Relaxed structures from a DFT study of N2H4 adsorbed on Ru(0001)

They can include metastable forms and reference structures, such as a clean host or a free molecule. Learned potentials proposed many of the starting structures, and made any amorphous part.

A slab (H4N2Ru64), relaxed in rev-vdW-DF2 with the first 32 atoms held:
70
Lattice="10.8425 0 0 -5.4212 9.3898 0 0 0 22.5" pbc="T T F"
Ru 0 1.565 6
Ru 2.711 1.565 6
Ru 5.421 1.565 6
Ru 8.132 1.565 6
Ru -1.355 3.912 6
Ru 1.355 3.912 6
Ru 4.066 3.912 6
Ru 6.777 3.912 6
Ru -2.711 6.26 6
Ru 0 6.26 6
Ru 2.711 6.26 6
Ru 5.421 6.26 6
Ru -4.066 8.607 6
Ru -1.355 8.607 6
Ru 1.355 8.607 6
Ru 4.066 8.607 6
Ru 1.355 0.783 8.138
Ru 4.066 0.783 8.138
Ru 6.777 0.783 8.138
Ru 9.487 0.783 8.138
Ru 0 3.13 8.138
Ru 2.711 3.13 8.138
Ru 5.421 3.13 8.138
Ru 8.132 3.13 8.138
Ru -1.355 5.477 8.138
Ru 1.355 5.477 8.138
Ru 4.066 5.477 8.138
Ru 6.777 5.477 8.138
Ru -2.711 7.825 8.138
Ru 0 7.825 8.138
Ru 2.711 7.825 8.138
Ru 5.421 7.825 8.138
Ru 0.012 1.56 10.263
Ru 2.722 1.558 10.274
Ru 5.428 1.561 10.267
Ru 8.136 1.559 10.269
Ru -1.346 3.911 10.263
Ru 1.357 3.905 10.254
Ru 4.075 3.908 10.263
Ru 6.779 3.908 10.271
Ru -2.7 6.254 10.268
Ru 0.005 6.262 10.274
Ru 2.716 6.258 10.265
Ru 5.431 6.257 10.268
Ru -4.057 8.607 10.267
Ru -1.347 8.605 10.277
Ru 1.363 8.602 10.266
Ru 4.07 8.601 10.27
Ru 1.353 0.768 12.331
Ru 4.082 0.768 12.335
Ru 6.777 0.778 12.339
Ru 9.494 0.782 12.332
Ru -0.046 3.1 12.311
Ru 5.437 3.13 12.333
Ru 8.135 3.13 12.333
Ru -1.363 5.473 12.329
Ru 4.122 5.507 12.311
Ru 6.783 5.472 12.334
Ru -2.707 7.824 12.334
Ru -0.002 7.84 12.335
Ru 2.724 7.835 12.335
Ru 5.423 7.826 12.332
Ru 2.712 3.144 12.371
Ru 1.362 5.461 12.373
N 2.339 3.625 14.478
N 1.746 4.979 14.479
H 1.624 2.961 14.807
H 2.458 5.642 14.815
H 3.155 3.591 15.103
H 0.927 5.009 15.101

A slab (H4N2Ru64), relaxed in rev-vdW-DF2 with the first 32 atoms held:
70
Lattice="10.8425 0 0 -5.4212 9.3898 0 0 0 22.5" pbc="T T F"
Ru 0 1.565 6
Ru 2.711 1.565 6
Ru 5.421 1.565 6
Ru 8.132 1.565 6
Ru -1.355 3.912 6
Ru 1.355 3.912 6
Ru 4.066 3.912 6
Ru 6.777 3.912 6
Ru -2.711 6.26 6
Ru 0 6.26 6
Ru 2.711 6.26 6
Ru 5.421 6.26 6
Ru -4.066 8.607 6
Ru -1.355 8.607 6
Ru 1.355 8.607 6
Ru 4.066 8.607 6
Ru 1.355 0.783 8.138
Ru 4.066 0.783 8.138
Ru 6.777 0.783 8.138
Ru 9.487 0.783 8.138
Ru 0 3.13 8.138
Ru 2.711 3.13 8.138
Ru 5.421 3.13 8.138
Ru 8.132 3.13 8.138
Ru -1.355 5.477 8.138
Ru 1.355 5.477 8.138
Ru 4.066 5.477 8.138
Ru 6.777 5.477 8.138
Ru -2.711 7.825 8.138
Ru 0 7.825 8.138
Ru 2.711 7.825 8.138
Ru 5.421 7.825 8.138
Ru 0.008 1.56 10.27
Ru 2.718 1.562 10.269
Ru 5.429 1.561 10.268
Ru 8.138 1.561 10.27
Ru -1.347 3.909 10.264
Ru 1.363 3.908 10.272
Ru 4.073 3.907 10.262
Ru 6.783 3.907 10.27
Ru -2.703 6.256 10.27
Ru 0.007 6.258 10.274
Ru 2.719 6.256 10.269
Ru 5.426 6.256 10.268
Ru -4.057 8.604 10.261
Ru -1.351 8.602 10.266
Ru 1.363 8.605 10.262
Ru 4.072 8.602 10.27
Ru 1.336 0.779 12.325
Ru 6.806 0.786 12.324
Ru 9.489 0.776 12.334
Ru 0.007 3.126 12.332
Ru 2.706 3.147 12.328
Ru 5.437 3.147 12.327
Ru 8.132 3.127 12.331
Ru -1.353 5.479 12.333
Ru 1.363 5.473 12.335
Ru 4.068 5.466 12.335
Ru 6.777 5.477 12.333
Ru -2.725 7.799 12.325
Ru 0.011 7.805 12.327
Ru 2.709 7.827 12.335
Ru 5.432 7.829 12.334
Ru 4.074 0.775 12.393
N 4.091 0.732 14.576
H 3.118 0.708 14.905
H 4.479 1.622 14.913
H -1.019 8.181 14.945
H 0.341 9.086 14.946
N -0.629 9.069 15.302

A slab (H4N2Ru64), relaxed in rev-vdW-DF2 with the first 32 atoms held:
70
Lattice="10.8425 0 0 -5.4212 9.3898 0 0 0 22.5" pbc="T T F"
Ru 0 1.565 6
Ru 2.711 1.565 6
Ru 5.421 1.565 6
Ru 8.132 1.565 6
Ru -1.355 3.912 6
Ru 1.355 3.912 6
Ru 4.066 3.912 6
Ru 6.777 3.912 6
Ru -2.711 6.26 6
Ru 0 6.26 6
Ru 2.711 6.26 6
Ru 5.421 6.26 6
Ru -4.066 8.607 6
Ru -1.355 8.607 6
Ru 1.355 8.607 6
Ru 4.066 8.607 6
Ru 1.355 0.783 8.138
Ru 4.066 0.783 8.138
Ru 6.777 0.783 8.138
Ru 9.487 0.783 8.138
Ru 0 3.13 8.138
Ru 2.711 3.13 8.138
Ru 5.421 3.13 8.138
Ru 8.132 3.13 8.138
Ru -1.355 5.477 8.138
Ru 1.355 5.477 8.138
Ru 4.066 5.477 8.138
Ru 6.777 5.477 8.138
Ru -2.711 7.825 8.138
Ru 0 7.825 8.138
Ru 2.711 7.825 8.138
Ru 5.421 7.825 8.138
Ru 0.006 1.561 10.269
Ru 2.717 1.563 10.266
Ru 5.426 1.56 10.274
Ru 8.14 1.56 10.272
Ru -1.347 3.908 10.27
Ru 1.363 3.906 10.261
Ru 4.073 3.908 10.27
Ru 6.784 3.907 10.264
Ru -2.704 6.257 10.269
Ru 0.008 6.257 10.27
Ru 2.716 6.258 10.268
Ru 5.429 6.257 10.27
Ru -4.058 8.603 10.268
Ru -1.349 8.602 10.262
Ru 1.363 8.602 10.269
Ru 4.074 8.604 10.262
Ru 4.088 0.783 12.328
Ru 6.784 0.778 12.335
Ru 9.47 0.778 12.328
Ru -0.007 3.148 12.325
Ru 5.421 3.127 12.333
Ru 8.139 3.126 12.332
Ru 2.725 3.156 12.325
Ru -1.349 5.479 12.334
Ru 1.357 5.466 12.334
Ru 4.067 5.477 12.333
Ru 6.779 5.479 12.331
Ru -2.699 7.798 12.324
Ru -0.003 7.826 12.335
Ru 2.721 7.828 12.335
Ru 5.415 7.803 12.327
Ru 1.365 0.78 12.392
N 1.406 0.788 14.575
H 0.832 0.004 14.911
H 3.239 1.496 14.945
H 0.936 1.64 14.902
H -2.279 9.256 14.949
N 2.668 0.713 15.303
